Relaxed structures from a DFT study of these cases:
- an O vacancy near the interface of amorphous Al2O3 on bixbyite In2O3(001)
- an O vacancy with added F near the interface of amorphous Al2O3 on bixbyite In2O3(001)

They can include metastable forms and reference structures, such as a clean host or a free molecule. Learned potentials proposed many of the starting structures, and made any amorphous part.

A periodic cell (Al44FIn48O137, charge +1), relaxed in r2SCAN:
230
Lattice="10.1571 0 0 0 10.1571 0 0 0 26.5713" pbc="T T T"
O 6.481 4.04 0.122
O 1.988 4.512 0.295
O 3.895 9.496 0.353
In 2.7 7.793 0.956
In 7.89 2.715 1.112
In 0.102 4.972 1.1
In 7.619 7.775 1.144
In 0.23 9.855 1.063
In 5.312 0.594 1.245
In 2.719 2.782 1.256
In 5.376 5.45 1.28
O 9.333 1.262 2.093
O 1.22 6.452 2.142
O 6.325 9.115 2.135
O 4.216 4.048 2.236
O 4.026 6.811 2.343
O 1.735 9.19 2.412
O 8.749 4.149 2.484
O 6.817 6.362 2.534
O 9.091 8.679 2.469
O 3.684 1.348 2.554
O 6.521 1.761 2.626
O 1.383 3.648 2.692
In 7.842 0.14 3.32
In 2.673 5.261 3.317
In 0.496 7.779 3.647
In 9.986 2.687 3.685
In 5.534 7.782 3.671
In 4.936 2.692 3.767
In 2.677 0.168 3.995
In 7.807 5.242 4.065
O 1.361 1.716 4.836
O 6.457 3.697 4.834
O 9.123 6.827 4.804
O 4.018 8.741 4.765
O 8.754 1.284 4.872
O 3.671 4.155 4.912
O 1.745 6.371 4.885
O 6.806 9.211 4.856
O 6.331 6.456 5.242
O 1.264 9.123 5.212
O 4.112 1.352 5.284
O 9.221 4.046 5.265
In 0.167 0.509 6.22
In 2.696 2.722 6.222
In 7.789 2.712 6.229
In 5.232 4.916 6.24
In 0.173 5.602 6.219
In 2.684 7.792 6.215
In 7.77 7.797 6.204
In 5.242 9.982 6.204
O 6.346 1.379 7.189
O 1.279 4.066 7.213
O 4.11 6.453 7.203
O 9.199 9.134 7.179
O 1.73 1.299 7.587
O 9.126 1.741 7.643
O 6.806 4.138 7.566
O 8.745 6.377 7.553
O 6.426 8.767 7.625
O 3.656 9.221 7.551
O 4.03 3.677 7.681
O 1.354 6.832 7.656
In 7.765 0.183 8.391
In 2.694 5.255 8.433
In 4.877 7.807 8.739
In 0.509 2.719 8.753
In 5.577 2.718 8.771
In 9.963 7.8 8.752
In 2.699 0.188 9.101
In 7.778 5.266 9.083
O 6.424 6.846 9.834
O 9.125 3.683 9.858
O 1.345 8.781 9.886
O 8.73 9.239 9.934
O 6.802 1.289 9.951
O 4.026 1.754 9.952
O 1.727 4.142 9.999
O 3.648 6.389 9.971
O 6.363 4.084 10.31
O 9.202 6.456 10.331
O 4.113 9.165 10.328
O 1.262 1.385 10.358
In 5.213 0.543 11.32
In 7.787 2.738 11.262
In 0.15 4.893 11.293
In 5.251 5.625 11.277
In 2.693 7.832 11.283
In 7.736 7.817 11.252
In 0.137 10.017 11.281
In 2.671 2.7 11.353
O 4.144 4.04 12.217
O 1.254 6.442 12.311
O 6.298 9.156 12.3
O 9.214 1.414 12.376
O 6.438 1.823 12.638
O 8.746 4.146 12.608
O 6.79 6.423 12.589
O 9.108 8.793 12.619
O 4.035 6.911 12.693
O 1.681 9.196 12.669
O 1.378 3.669 12.807
O 3.601 1.308 12.853
In 7.749 0.171 13.381
In 2.762 5.299 13.381
In 4.909 2.697 13.838
In 0.422 7.748 13.765
In 9.963 2.743 13.942
In 5.51 7.832 13.927
In 7.894 5.397 14.078
In 2.535 0.077 14.275
O 8.898 7.068 14.797
F 6.586 3.733 14.932
O 4.049 4.439 14.876
O 4.136 9.072 15.015
O 7.008 9.161 15.041
O 1.034 1.388 15.093
O 2.047 6.257 15.198
O 6.188 6.277 15.244
O 8.693 0.945 15.253
O 5.695 1.326 15.256
O 9.257 4.216 15.256
O 1.109 8.857 15.487
Al 7.966 8.007 15.962
Al 10.135 0.106 16.108
Al 7.14 0.788 16.137
Al 5.796 4.8 16.134
Al 4.655 0.165 16.151
Al 2.982 4.907 16.25
O 1.544 3.837 16.323
O 3.26 1.153 16.37
Al 10.14 4.755 16.65
Al 1.573 7.317 16.626
Al 1.823 2.067 16.764
O 9.086 9.024 16.948
O 0.029 6.47 17.14
O 4.525 4.098 17.194
O 7.267 4.836 17.282
O 5.966 10.037 17.323
O 7.067 7.552 17.395
O 0.598 0.994 17.561
O 7.363 1.894 17.565
O 2.773 6.131 17.55
O 1.372 8.375 18.123
Al 7.86 3.431 18.235
O 9.625 3.855 18.165
Al 7.462 6.197 18.417
Al 9.758 8.073 18.39
O 2.32 2.8 18.458
O 4.196 8.537 18.526
Al 4.063 3.159 18.612
Al 5.884 8.269 18.567
Al 6.506 0.83 18.805
Al 0.704 0.608 19.309
O 4.925 1.739 19.334
Al 0.871 3.527 19.275
Al 2.837 5.812 19.26
Al 2.686 8.695 19.273
O 6.067 6.583 19.401
O 8.808 6.863 19.443
O 6.879 3.885 19.648
O 6.752 9.395 19.616
O 9.656 9.46 19.642
O 2.385 0.207 19.83
O 4.007 4.521 19.764
O 1.417 5.018 19.989
O 7.689 1.4 20.115
O 0.226 2.13 20.146
O 2.494 7.231 20.305
Al 5.952 5.376 20.699
Al 8.182 9.805 20.708
Al 3.935 0.968 20.798
Al 6.541 2.572 20.948
Al 8.578 6.775 21.269
Al 9.263 2.22 21.578
O 3.161 2.468 21.572
Al 3.838 4.245 21.593
O 4.511 6.111 21.576
Al 1.654 6.195 21.648
O 5.557 1.218 21.727
O 7.381 5.623 21.734
O 5.545 3.882 21.788
O 7.853 8.341 21.812
O 3.787 9.469 21.787
O 9.18 0.494 22.038
O 10.068 6.173 22.033
O 7.796 2.932 22.135
Al 4.029 7.671 22.225
O 0.144 3.373 22.476
O 2.385 4.692 22.477
Al 1.816 2.838 22.774
O 1.514 0.961 22.94
O 2.398 7.373 22.853
Al 7.003 4.218 23.125
Al 2.965 10.137 23.206
Al 0.032 0.072 23.419
Al 10.002 4.946 23.403
Al 6.945 8.308 23.391
Al 5.752 1.19 23.477
O 5.221 7.792 23.578
O 0.13 8.57 23.968
O 6.934 10.042 23.988
O 4.133 0.922 24.127
O 6.192 2.733 24.171
O 8.483 4.674 24.191
O 6.172 5.401 24.171
O 7.971 7.387 24.46
O 1.668 3.205 24.555
O 0.903 5.876 24.557
Al 1.775 7.713 24.553
O 2.513 9.358 24.669
O 9.525 1.078 24.784
Al 4.865 6.378 24.88
O 4.109 4.584 25.192
Al 2.343 4.903 25.207
Al 7.523 5.802 25.28
Al 7.956 0.381 25.381
Al 9.468 7.791 25.412
O 3.156 6.81 25.469
Al 0.5 2.288 25.562
Al 5.276 3.289 25.564
Al 3.254 0.49 25.749
O 6.042 6.735 26.3
O 0.9 8.083 26.336
O 8.636 9.172 26.314
O 4.239 2.033 26.433
O 1.622 1.203 26.515
O 6.971 1.193 26.525
O 9.619 3.25 26.56
O 8.819 6.353 26.558

A periodic cell (Al44FIn48O137, net moment 1 μB), relaxed in r2SCAN:
230
Lattice="10.1571 0 0 0 10.1571 0 0 0 26.5713" pbc="T T T"
O 6.506 4.057 0.098
O 1.967 4.521 0.264
O 3.887 9.48 0.334
In 2.679 7.782 0.952
In 7.88 2.708 1.109
In 0.091 4.968 1.087
In 7.609 7.766 1.141
In 0.214 9.845 1.062
In 5.294 0.583 1.243
In 2.709 2.796 1.238
In 5.355 5.446 1.258
O 9.314 1.256 2.076
O 1.203 6.453 2.127
O 6.313 9.108 2.12
O 4.208 4.041 2.216
O 4.01 6.802 2.322
O 1.723 9.181 2.395
O 3.664 1.346 2.533
O 8.737 4.148 2.469
O 6.798 6.353 2.514
O 9.078 8.674 2.454
O 6.506 1.757 2.607
O 1.366 3.65 2.669
In 7.825 0.135 3.317
In 2.659 5.259 3.31
In 0.477 7.772 3.643
In 9.973 2.687 3.676
In 5.516 7.775 3.663
In 4.917 2.687 3.758
In 2.659 0.166 3.982
In 7.788 5.237 4.054
O 3.995 8.737 4.744
O 1.344 1.713 4.816
O 6.438 3.692 4.818
O 9.099 6.824 4.789
O 6.784 9.207 4.843
O 8.736 1.282 4.857
O 3.652 4.15 4.894
O 1.723 6.366 4.869
O 9.201 4.041 5.248
O 6.311 6.451 5.225
O 1.241 9.121 5.194
O 4.093 1.348 5.267
In 0.145 0.503 6.21
In 2.676 2.716 6.213
In 7.766 2.708 6.219
In 5.211 4.914 6.23
In 0.15 5.598 6.209
In 2.663 7.789 6.201
In 7.747 7.792 6.199
In 5.22 9.979 6.198
O 6.322 1.376 7.184
O 1.254 4.059 7.194
O 4.089 6.452 7.188
O 9.175 9.131 7.169
O 8.724 6.37 7.543
O 3.631 9.218 7.531
O 1.701 1.293 7.57
O 9.096 1.74 7.632
O 6.784 4.134 7.554
O 1.333 6.831 7.639
O 6.403 8.763 7.617
O 4.009 3.675 7.666
In 7.739 0.182 8.389
In 2.67 5.255 8.417
In 0.475 2.718 8.738
In 4.851 7.802 8.73
In 9.944 7.797 8.74
In 5.553 2.716 8.763
In 2.661 0.171 9.084
In 7.759 5.256 9.075
O 6.399 6.831 9.822
O 3.997 1.741 9.922
O 9.097 3.673 9.874
O 1.314 8.769 9.889
O 8.71 9.24 9.926
O 6.775 1.287 9.963
O 1.693 4.146 9.973
O 3.621 6.384 9.964
O 1.222 1.378 10.339
O 6.351 4.072 10.309
O 9.179 6.455 10.325
O 4.076 9.152 10.309
In 7.707 7.825 11.225
In 5.177 0.535 11.297
In 2.64 2.693 11.302
In 7.759 2.724 11.276
In 0.128 4.897 11.277
In 5.231 5.613 11.258
In 2.67 7.822 11.281
In 0.104 10.015 11.283
O 4.108 4.031 12.159
O 6.263 9.156 12.239
O 1.221 6.432 12.348
O 9.161 1.389 12.398
O 8.731 4.134 12.647
O 6.793 6.423 12.585
O 9.074 8.778 12.628
O 6.403 1.853 12.694
O 4.02 6.875 12.691
O 1.664 9.194 12.66
O 3.566 1.264 12.816
O 1.347 3.656 12.757
In 7.676 0.125 13.401
In 2.726 5.272 13.374
In 4.791 2.682 13.795
In 0.401 7.776 13.768
In 9.989 2.744 13.913
In 5.512 7.761 13.902
In 7.95 5.44 14.074
In 2.541 0.044 14.284
O 3.833 4.222 14.816
O 8.939 7.058 14.896
O 6.953 8.986 14.908
O 4.154 9.03 15.009
O 1.04 1.407 15.094
O 8.674 1.059 15.239
O 5.737 1.3 15.246
O 6.158 6.013 15.176
F 6.804 3.48 15.328
O 9.291 4.195 15.324
O 2.159 6.272 15.252
O 1.104 8.889 15.463
Al 7.247 1.796 15.894
Al 8.001 8.118 15.972
Al 4.746 0.123 16.108
Al 10.152 0.153 16.117
O 3.311 1.138 16.284
Al 3.044 4.915 16.273
O 1.579 3.86 16.392
Al 6.058 4.789 16.37
Al 1.895 2.084 16.731
Al 0.037 4.77 16.716
Al 1.676 7.295 16.663
O 9.132 9.066 16.974
O 4.659 4.074 17.129
O 0.115 6.495 17.206
O 7.041 7.556 17.332
O 7.497 4.86 17.433
O 0.623 1.073 17.552
O 7.316 2.023 17.612
O 2.86 6.098 17.638
O 5.603 9.886 17.576
O 1.479 8.492 18.027
O 9.772 3.922 18.316
Al 7.627 6.324 18.42
Al 9.891 8.133 18.391
O 2.447 2.786 18.456
Al 8.023 3.442 18.456
Al 4.171 3.182 18.571
Al 5.856 8.269 18.579
Al 6.5 0.783 18.765
O 4.146 7.986 18.971
Al 0.762 0.705 19.293
O 4.999 1.783 19.375
Al 1.1 3.591 19.36
Al 3.335 6.195 19.405
O 6.221 6.572 19.389
Al 2.611 8.714 19.362
O 8.92 6.958 19.466
O 6.83 9.369 19.605
O 9.757 9.529 19.633
O 6.931 3.884 19.732
O 4.291 4.548 19.663
O 2.463 0.269 19.765
O 7.709 1.419 20.063
O 0.303 2.197 20.177
O 1.88 4.897 20.235
O 2.11 7.327 20.308
Al 5.953 5.309 20.602
Al 8.247 9.822 20.681
Al 3.938 1.008 20.785
Al 6.508 2.559 20.945
O 4.303 6.262 21.21
Al 8.582 6.783 21.279
Al 3.716 4.238 21.434
O 3.112 2.482 21.506
Al 9.291 2.265 21.595
O 5.545 1.221 21.741
O 7.324 5.669 21.727
Al 1.672 6.166 21.654
O 5.466 3.941 21.796
O 7.908 8.368 21.81
O 3.747 9.496 21.766
O 9.189 0.533 22.026
O 10.064 6.111 22.011
O 7.782 2.947 22.117
Al 4.003 7.719 22.197
O 0.17 3.395 22.512
O 2.51 4.681 22.678
Al 1.849 2.862 22.824
O 1.508 0.977 22.932
O 2.412 7.357 22.864
Al 6.953 4.236 23.099
Al 2.945 10.15 23.203
Al 0.027 0.077 23.411
Al 9.967 4.954 23.419
Al 6.955 8.296 23.358
Al 5.743 1.187 23.49
O 5.23 7.75 23.486
O 0.117 8.569 23.945
O 6.919 10.028 23.979
O 4.119 0.923 24.117
O 6.173 2.738 24.159
O 8.44 4.669 24.176
O 6.134 5.405 24.156
O 7.961 7.368 24.436
Al 1.764 7.71 24.549
O 1.682 3.157 24.598
O 0.872 5.874 24.558
O 2.497 9.361 24.657
O 9.512 1.068 24.777
Al 4.842 6.363 24.891
Al 2.345 4.883 25.161
O 4.124 4.592 25.292
Al 7.49 5.788 25.281
Al 7.944 0.368 25.376
O 3.146 6.814 25.441
Al 9.455 7.775 25.396
Al 0.488 2.266 25.576
Al 5.284 3.28 25.577
Al 3.238 0.486 25.751
O 6.028 6.744 26.281
O 0.888 8.074 26.311
O 8.622 9.158 26.297
O 4.234 2.021 26.424
O 1.608 1.181 26.52
O 6.949 1.196 26.5
O 9.601 3.242 26.545
O 8.8 6.347 26.543

A periodic cell (Al44FIn48O137, charge +1), relaxed in r2SCAN:
230
Lattice="10.1571 0 0 0 10.1571 0 0 0 26.5713" pbc="T T T"
O 6.497 4.044 0.115
O 1.967 4.527 0.276
O 3.881 9.48 0.345
In 2.678 7.779 0.949
In 7.877 2.704 1.11
In 0.085 4.969 1.079
In 7.6 7.763 1.137
In 0.211 9.841 1.06
In 5.292 0.582 1.243
In 2.705 2.793 1.235
In 5.346 5.441 1.253
O 9.312 1.251 2.087
O 1.196 6.447 2.135
O 6.308 9.105 2.129
O 4.201 4.041 2.226
O 4.004 6.799 2.331
O 1.716 9.177 2.406
O 3.66 1.344 2.542
O 8.736 4.144 2.477
O 6.789 6.349 2.52
O 9.07 8.669 2.462
O 6.503 1.752 2.619
O 1.367 3.641 2.679
In 7.822 0.13 3.314
In 2.652 5.253 3.305
In 0.473 7.769 3.641
In 9.969 2.683 3.674
In 5.512 7.77 3.659
In 4.912 2.684 3.756
In 2.655 0.162 3.982
In 7.784 5.233 4.051
O 1.338 1.708 4.826
O 6.433 3.688 4.824
O 9.097 6.819 4.796
O 3.996 8.732 4.751
O 8.731 1.277 4.864
O 3.647 4.147 4.902
O 1.722 6.361 4.875
O 6.782 9.202 4.85
O 6.308 6.447 5.233
O 1.24 9.116 5.202
O 4.089 1.344 5.276
O 9.195 4.037 5.256
In 0.141 0.5 6.208
In 2.672 2.712 6.212
In 7.763 2.702 6.217
In 5.208 4.908 6.228
In 0.147 5.594 6.206
In 2.661 7.784 6.199
In 7.744 7.787 6.198
In 5.218 9.972 6.195
O 6.321 1.369 7.185
O 1.251 4.055 7.197
O 4.086 6.445 7.191
O 9.171 9.128 7.171
O 8.72 6.367 7.547
O 3.628 9.211 7.535
O 1.699 1.29 7.576
O 9.094 1.735 7.636
O 6.782 4.128 7.558
O 1.329 6.826 7.641
O 6.4 8.758 7.621
O 4.006 3.671 7.67
In 7.736 0.177 8.387
In 2.667 5.25 8.414
In 0.473 2.713 8.739
In 4.847 7.798 8.73
In 9.939 7.792 8.739
In 5.553 2.711 8.761
In 2.658 0.165 9.085
In 7.755 5.252 9.076
O 6.394 6.827 9.822
O 3.995 1.735 9.919
O 9.095 3.667 9.873
O 1.311 8.763 9.885
O 8.708 9.233 9.923
O 6.772 1.284 9.959
O 1.69 4.139 9.97
O 3.616 6.38 9.961
O 1.22 1.371 10.341
O 6.348 4.07 10.306
O 9.177 6.447 10.324
O 4.072 9.149 10.309
In 7.706 7.819 11.228
In 5.174 0.533 11.299
In 2.639 2.688 11.302
In 7.753 2.72 11.275
In 0.124 4.888 11.278
In 5.226 5.609 11.259
In 2.668 7.818 11.282
In 0.103 10.007 11.285
O 4.103 4.026 12.153
O 6.265 9.154 12.229
O 1.219 6.426 12.339
O 9.152 1.383 12.386
O 8.724 4.129 12.64
O 6.792 6.415 12.579
O 9.077 8.773 12.622
O 6.392 1.851 12.684
O 1.336 3.65 12.746
O 4.019 6.867 12.684
O 1.665 9.187 12.653
O 3.561 1.259 12.805
In 7.672 0.12 13.404
In 2.72 5.265 13.374
In 4.783 2.669 13.802
In 0.404 7.768 13.771
In 9.982 2.736 13.914
In 5.511 7.75 13.903
In 7.942 5.428 14.076
In 2.536 0.038 14.287
O 3.817 4.204 14.807
O 8.935 7.051 14.878
O 6.955 8.97 14.898
O 4.157 9.025 14.99
O 1.031 1.401 15.079
O 8.665 1.06 15.223
O 5.738 1.288 15.23
O 6.15 5.998 15.165
O 2.158 6.269 15.242
F 6.79 3.476 15.317
O 9.28 4.187 15.313
O 1.099 8.89 15.451
Al 7.241 1.795 15.892
Al 8.003 8.107 15.969
Al 4.745 0.114 16.1
Al 10.149 0.148 16.113
O 3.305 1.131 16.252
Al 3.038 4.902 16.273
O 1.568 3.852 16.373
Al 6.059 4.788 16.378
Al 1.893 2.081 16.727
Al 0.025 4.756 16.714
Al 1.671 7.274 16.671
O 9.129 9.062 16.964
O 4.653 4.07 17.121
O 0.104 6.483 17.19
O 7.039 7.542 17.323
O 7.502 4.851 17.43
O 0.624 1.066 17.544
O 7.308 2.02 17.605
O 2.849 6.084 17.634
O 5.601 9.879 17.566
O 1.472 8.481 18.021
O 9.77 3.91 18.311
O 2.446 2.787 18.442
Al 7.629 6.316 18.421
Al 9.884 8.136 18.392
Al 8.021 3.429 18.464
Al 4.17 3.182 18.573
Al 5.854 8.261 18.577
Al 6.492 0.779 18.762
O 4.141 7.977 18.956
Al 0.76 0.704 19.291
O 4.991 1.776 19.368
Al 1.1 3.588 19.36
Al 3.33 6.19 19.405
O 6.221 6.568 19.386
Al 2.608 8.709 19.356
O 8.921 6.956 19.464
O 6.826 9.365 19.599
O 9.752 9.531 19.626
O 6.926 3.885 19.731
O 4.289 4.547 19.663
O 2.461 0.264 19.758
O 7.703 1.42 20.053
O 0.302 2.196 20.177
O 1.879 4.895 20.234
O 2.109 7.325 20.306
Al 5.951 5.311 20.606
Al 8.242 9.824 20.678
Al 3.935 1.005 20.785
Al 6.509 2.559 20.947
O 4.303 6.262 21.208
Al 8.582 6.783 21.28
Al 3.717 4.234 21.437
O 3.11 2.479 21.506
Al 9.296 2.266 21.601
O 5.544 1.221 21.738
O 7.323 5.671 21.73
Al 1.671 6.165 21.653
O 5.466 3.94 21.799
O 7.906 8.369 21.809
O 3.745 9.495 21.768
O 9.187 0.533 22.024
O 10.064 6.112 22.014
O 7.784 2.948 22.116
Al 4.002 7.718 22.198
O 0.173 3.395 22.519
O 2.511 4.679 22.682
Al 1.852 2.861 22.83
O 1.506 0.977 22.94
O 2.413 7.354 22.866
Al 6.953 4.235 23.1
Al 2.944 10.149 23.205
Al 0.023 0.075 23.411
Al 9.969 4.955 23.421
Al 6.953 8.296 23.357
Al 5.74 1.186 23.488
O 5.229 7.746 23.491
O 0.119 8.569 23.952
O 6.915 10.026 23.982
O 4.117 0.923 24.121
O 6.174 2.735 24.163
O 8.441 4.67 24.179
O 6.133 5.4 24.166
O 7.96 7.372 24.44
Al 1.764 7.709 24.547
O 1.683 3.157 24.607
O 0.871 5.876 24.567
O 2.498 9.358 24.661
O 9.508 1.064 24.781
Al 4.842 6.367 24.893
Al 2.344 4.882 25.168
O 4.124 4.595 25.309
Al 7.494 5.792 25.276
Al 7.939 0.364 25.377
Al 9.456 7.776 25.399
O 3.145 6.817 25.451
Al 0.484 2.262 25.577
Al 5.282 3.278 25.579
Al 3.236 0.482 25.753
O 6.029 6.744 26.289
O 0.885 8.078 26.324
O 8.619 9.156 26.305
O 4.231 2.018 26.431
O 1.603 1.179 26.53
O 6.95 1.187 26.512
O 8.799 6.346 26.548
O 9.601 3.236 26.555

A periodic cell (Al44FIn48O137, charge +1), relaxed in r2SCAN:
230
Lattice="10.1571 0 0 0 10.1571 0 0 0 26.5713" pbc="T T T"
O 6.49 4.043 0.123
O 1.994 4.52 0.294
O 3.897 9.497 0.349
In 2.701 7.794 0.944
In 7.897 2.717 1.108
In 0.104 4.976 1.09
In 7.618 7.776 1.136
In 0.232 9.857 1.056
In 5.314 0.597 1.239
In 2.723 2.784 1.247
In 5.374 5.449 1.271
O 9.335 1.263 2.089
O 1.218 6.454 2.139
O 6.324 9.116 2.129
O 4.217 4.05 2.233
O 4.023 6.811 2.335
O 1.734 9.189 2.407
O 3.683 1.348 2.549
O 8.752 4.152 2.48
O 6.814 6.363 2.529
O 9.089 8.681 2.465
O 6.522 1.762 2.625
O 1.385 3.646 2.687
In 7.84 0.14 3.311
In 2.67 5.263 3.308
In 0.491 7.779 3.639
In 9.985 2.689 3.676
In 5.529 7.782 3.66
In 4.933 2.691 3.76
In 2.674 0.168 3.985
In 7.803 5.242 4.057
O 1.356 1.715 4.829
O 6.451 3.7 4.828
O 9.117 6.826 4.797
O 4.012 8.738 4.759
O 6.801 9.211 4.849
O 8.749 1.285 4.864
O 3.664 4.156 4.907
O 1.739 6.368 4.881
O 6.322 6.457 5.236
O 1.258 9.122 5.206
O 4.104 1.352 5.278
O 9.216 4.045 5.261
In 0.159 0.507 6.207
In 2.688 2.723 6.211
In 7.782 2.711 6.217
In 5.223 4.917 6.229
In 0.165 5.603 6.212
In 2.675 7.79 6.207
In 7.761 7.795 6.193
In 5.235 9.979 6.194
O 6.338 1.378 7.175
O 1.27 4.066 7.21
O 4.098 6.45 7.202
O 9.192 9.133 7.17
O 8.733 6.376 7.543
O 3.646 9.219 7.543
O 1.72 1.3 7.578
O 9.117 1.739 7.631
O 6.793 4.135 7.559
O 6.417 8.764 7.619
O 4.019 3.676 7.674
O 1.346 6.831 7.655
In 7.759 0.181 8.374
In 2.683 5.252 8.429
In 0.496 2.716 8.741
In 4.867 7.8 8.727
In 9.95 7.8 8.743
In 5.565 2.716 8.756
In 2.682 0.186 9.087
In 7.759 5.267 9.071
O 9.107 3.681 9.835
O 6.408 6.842 9.83
O 6.795 1.292 9.928
O 4.013 1.757 9.947
O 1.329 8.786 9.878
O 8.717 9.242 9.928
O 1.718 4.136 10.002
O 3.639 6.374 9.98
O 1.243 1.381 10.349
O 6.337 4.079 10.31
O 9.178 6.458 10.314
O 4.097 9.155 10.308
In 7.722 7.817 11.244
In 5.216 0.522 11.274
In 2.646 2.689 11.347
In 7.78 2.736 11.252
In 0.118 4.892 11.273
In 5.245 5.624 11.28
In 2.672 7.839 11.271
In 0.121 10.016 11.284
O 4.147 4.029 12.293
O 1.226 6.448 12.264
O 6.284 9.151 12.284
O 9.201 1.419 12.378
O 6.425 1.789 12.602
O 8.716 4.166 12.579
O 6.763 6.435 12.589
O 9.089 8.786 12.613
O 4.011 6.908 12.694
O 1.656 9.179 12.674
O 3.551 1.273 12.815
O 1.365 3.679 12.802
In 2.722 5.317 13.317
In 7.74 0.166 13.384
In 4.875 2.6 13.783
In 0.39 7.726 13.766
In 5.491 7.863 13.926
In 9.935 2.774 13.953
In 7.833 5.406 14.086
In 2.484 0.077 14.286
F 6.407 3.784 14.807
O 8.851 7.077 14.808
O 3.821 4.472 15.018
O 4.104 9.081 15.007
O 6.986 9.157 15.026
O 0.988 1.402 15.076
O 1.839 6.349 15.107
O 5.676 1.326 15.229
O 9.141 4.207 15.218
O 6.071 6.264 15.226
O 8.655 0.961 15.254
O 1.047 8.892 15.488
Al 5.41 4.803 15.891
Al 7.973 8.056 15.978
Al 4.627 0.178 16.142
Al 10.105 0.152 16.121
Al 2.531 5.01 16.122
Al 7.113 0.847 16.15
O 3.22 1.178 16.285
O 1.286 3.834 16.317
Al 1.457 7.384 16.619
Al 1.79 2.113 16.745
Al 9.702 4.782 16.79
O 9.068 9.074 16.978
O 10.117 6.511 17.179
O 4.925 3.948 17.275
O 7.794 4.922 17.328
O 5.943 10.077 17.31
O 7.055 7.566 17.377
O 2.714 6.107 17.48
O 0.617 1.006 17.57
O 7.372 1.913 17.578
O 1.36 8.404 18.124
Al 7.877 3.426 18.312
O 9.668 3.717 18.285
O 2.398 2.851 18.385
Al 7.53 6.247 18.422
Al 9.745 8.119 18.425
O 4.196 8.499 18.477
Al 4.161 3.168 18.588
Al 5.885 8.255 18.565
Al 6.511 0.84 18.802
Al 2.836 5.797 19.208
Al 0.735 0.604 19.317
Al 0.948 3.488 19.29
Al 2.704 8.689 19.255
O 4.943 1.722 19.36
O 6.101 6.579 19.382
O 8.821 6.935 19.489
O 6.758 9.4 19.602
O 6.837 3.891 19.656
O 4.028 4.538 19.74
O 9.667 9.491 19.664
O 2.424 0.202 19.811
O 1.448 5.002 19.993
O 7.705 1.416 20.11
O 0.328 2.101 20.209
O 2.499 7.217 20.262
Al 5.962 5.368 20.674
Al 8.181 9.822 20.717
Al 3.954 0.97 20.798
Al 6.542 2.572 20.956
Al 8.58 6.795 21.294
Al 9.287 2.228 21.581
O 3.172 2.471 21.562
Al 3.846 4.255 21.572
O 4.527 6.12 21.56
Al 1.665 6.184 21.617
O 5.576 1.212 21.74
O 7.383 5.632 21.731
O 5.547 3.885 21.797
O 7.845 8.361 21.825
O 3.8 9.466 21.785
O 10.08 6.177 22.029
O 9.171 0.506 22.054
O 7.813 2.95 22.121
Al 4.043 7.668 22.225
O 0.156 3.38 22.492
O 2.401 4.694 22.476
Al 1.832 2.843 22.77
O 2.402 7.372 22.828
O 1.522 0.963 22.94
Al 7.01 4.231 23.113
Al 2.973 10.137 23.2
Al 0.038 0.076 23.418
Al 10.01 4.954 23.399
Al 6.943 8.317 23.401
Al 5.758 1.192 23.487
O 5.223 7.794 23.586
O 0.135 8.571 23.963
O 6.933 10.044 24.004
O 4.136 0.924 24.126
O 6.207 2.735 24.173
O 8.491 4.684 24.186
O 6.177 5.403 24.171
O 7.975 7.391 24.46
Al 1.78 7.708 24.532
O 1.69 3.204 24.557
O 0.911 5.88 24.556
O 2.52 9.353 24.661
O 9.534 1.077 24.788
Al 4.872 6.38 24.88
O 4.122 4.589 25.211
Al 2.353 4.905 25.204
Al 7.53 5.804 25.275
Al 7.964 0.385 25.383
Al 9.475 7.794 25.409
O 3.16 6.811 25.457
Al 0.511 2.292 25.555
Al 5.288 3.292 25.563
Al 3.257 0.488 25.742
O 6.047 6.74 26.3
O 0.904 8.088 26.333
O 8.641 9.174 26.314
O 4.248 2.034 26.431
O 1.629 1.204 26.512
O 6.979 1.195 26.529
O 9.628 3.251 26.556
O 8.825 6.355 26.556
